Relaxed surfaces of RbY7Te20 (P-1)

Miller indices refer to the conventional cell with roughly a = 4.3 Å, b = 30.5 Å, c = 17.4 Å, alpha = 129.8°, beta = 89.4°, gamma = 91.0°. A slab's termination, or an adsorbate's site, needn't be the most stable one. Unless it was free, the lattice is the bulk crystal's, which may come from another functional.

A (001) slab (2 Rb, 40 Te and 14 Y atoms), relaxed in r2SCAN+rVV10:
56
Lattice="4.2576 0 0 0.3556 30.2634 0 0 0 28.61" pbc="T T F"
Rb 3.456 22.691 7.898
Te 3.162 5.3 9.494
Te 1.153 7.567 9.482
Te 3.401 9.833 9.493
Te 1.203 3.113 9.553
Te 1.102 12.02 9.551
Te 3.152 0.915 9.674
Te 3.409 14.217 9.673
Te 1.244 16.494 9.76
Te 3.249 18.656 9.831
Te 3.67 26.737 9.828
Te 1.419 28.901 9.758
Te 1.456 21.005 10.162
Te 1.203 24.387 10.16
Y 3.281 7.566 11.947
Y 3.259 3.191 12.072
Y 3.304 11.942 12.071
Y 3.384 16.261 12.264
Y 3.535 29.135 12.263
Y 3.461 20.517 12.522
Y 3.458 24.88 12.521
Te 1.13 5.381 12.917
Te 1.175 9.751 12.916
Te 1.082 1.045 13.113
Te 1.224 14.087 13.112
Te 1.287 18.377 13.325
Te 1.375 27.019 13.323
Te 1.331 22.699 13.483
Te 3.282 7.565 15.127
Te 3.238 3.245 15.287
Te 3.326 11.886 15.285
Te 3.389 16.176 15.498
Te 3.531 29.219 15.497
Te 3.438 20.512 15.694
Te 3.483 24.883 15.693
Y 1.155 5.384 16.089
Y 1.152 9.746 16.088
Y 1.078 1.129 16.347
Y 1.229 14.002 16.346
Y 1.309 18.322 16.539
Y 1.354 27.073 16.538
Y 1.332 22.698 16.663
Te 3.157 9.258 18.448
Te 3.411 5.876 18.45
Te 0.943 3.526 18.782
Te 1.364 11.608 18.779
Te 3.369 13.769 18.849
Te 3.194 1.362 18.852
Te 1.204 16.046 18.937
Te 1.461 29.348 18.936
Te 3.511 18.243 19.059
Te 1.212 20.431 19.117
Te 3.461 22.696 19.128
Te 1.451 24.963 19.115
Te 3.41 27.15 19.057
Rb 1.157 7.573 20.712
